Relaxed structures from a DFT study of these cases:
- bulk tetragonal (P4mm) BaTiO3; stress-free
- bulk cubic perovskite SrRuO3; stress-free
- a shorted capacitor of tetragonal (P4mm) BaTiO3 (001) between RuO2-ended SrRuO3(001) electrodes; 17 cation planes thick, ending in BaO, cubic perovskite SrRuO3 strained to fit the film, abrupt single-domain model

They can include metastable forms, forms that only their symmetry keeps from distorting, and reference structures, such as a clean host or a free molecule. Many lattices were held, and may come from another functional. Learned potentials proposed many of the starting structures, and made any amorphous part.

A periodic stack of film and electrode (8 Ba, 36 O, 4 Ru, 4 Sr and 8 Ti atoms), relaxed in r2SCAN+rVV10 with its third lattice vector free:
60
Lattice="3.9652 0 0 0 3.9652 0 0 0 47.676" pbc="T T T"
Ba 0 0 0.03
O 1.983 1.983 -0.002
O 1.983 0 1.995
O 0 1.983 1.995
Ti 1.983 1.983 2.075
Ba 0 0 4.039
O 1.983 1.983 3.968
O 1.983 0 6.013
O 0 1.983 6.013
Ti 1.983 1.983 6.098
O 1.983 1.983 7.988
Ba 0 0 8.055
O 1.983 0 10.031
O 0 1.983 10.031
Ti 1.983 1.983 10.117
O 1.983 1.983 12.006
Ba 0 0 12.073
O 1.983 0 14.051
O 0 1.983 14.051
Ti 1.983 1.983 14.138
O 1.983 1.983 16.027
Ba 0 0 16.093
O 1.983 0 18.071
O 0 1.983 18.071
Ti 1.983 1.983 18.157
O 1.983 1.983 20.046
Ba 0 0 20.113
O 1.983 0 22.092
O 0 1.983 22.092
Ti 1.983 1.983 22.178
Ba 0 0 24.136
O 1.983 1.983 24.068
O 1.983 0 26.116
O 0 1.983 26.116
Ti 1.983 1.983 26.201
O 1.983 1.983 28.09
Ba 0 0 28.165
O 1.983 0 30.155
O 0 1.983 30.155
Ti 1.983 1.983 30.207
O 1.983 1.983 32.049
Sr 0 0 32.123
O 1.983 0 33.996
O 0 1.983 33.996
Ru 1.983 1.983 34.039
Sr 0 0 36.007
O 1.983 1.983 35.994
O 1.983 0 37.918
O 0 1.983 37.918
Ru 1.983 1.983 37.934
Sr 0 0 39.866
O 1.983 1.983 39.852
O 1.983 0 41.765
O 0 1.983 41.765
Ru 1.983 1.983 41.78
Sr 0 0 43.741
O 1.983 1.983 43.702
O 1.983 0 45.613
O 0 1.983 45.613
Ru 1.983 1.983 45.701

A periodic stack of film and electrode (8 Ba, 36 O, 4 Ru, 4 Sr and 8 Ti atoms), relaxed in r2SCAN+rVV10 with its third lattice vector free:
60
Lattice="3.9652 0 0 0 3.9652 0 0 0 47.6161" pbc="T T T"
Sr 0 0 0.145
O 1.983 1.983 0.088
O 1.983 0 1.97
O 0 1.983 1.97
Ti 1.983 1.983 2.06
Ba 0 0 4.039
O 1.983 1.983 3.973
O 1.983 0 6.01
O 0 1.983 6.01
Ti 1.983 1.983 6.087
Ba 0 0 8.05
O 1.983 1.983 7.987
O 1.983 0 10.028
O 0 1.983 10.028
Ti 1.983 1.983 10.107
O 1.983 1.983 12.004
Ba 0 0 12.065
O 1.983 0 14.046
O 0 1.983 14.046
Ti 1.983 1.983 14.125
O 1.983 1.983 16.023
Ba 0 0 16.084
O 1.983 0 18.066
O 0 1.983 18.066
Ti 1.983 1.983 18.146
O 1.983 1.983 20.042
Ba 0 0 20.102
O 1.983 0 22.083
O 0 1.983 22.083
Ti 1.983 1.983 22.163
Ba 0 0 24.121
O 1.983 1.983 24.06
O 1.983 0 26.103
O 0 1.983 26.103
Ti 1.983 1.983 26.183
Ba 0 0 28.143
O 1.983 1.983 28.081
O 1.983 0 30.116
O 0 1.983 30.116
Ti 1.983 1.983 30.185
O 1.983 1.983 32.079
Ba 0 0 32.177
Ru 1.983 1.983 34.132
O 1.983 0 34.169
O 0 1.983 34.169
Sr 0 0 36.107
O 1.983 1.983 36.101
O 1.983 0 38.042
O 0 1.983 38.042
Ru 1.983 1.983 38.047
Sr 0 0 39.972
O 1.983 1.983 39.965
O 1.983 0 41.881
O 0 1.983 41.881
Ru 1.983 1.983 41.887
Sr 0 0 43.835
O 1.983 1.983 43.801
O 1.983 0 45.743
O 0 1.983 45.743
Ru 1.983 1.983 45.774
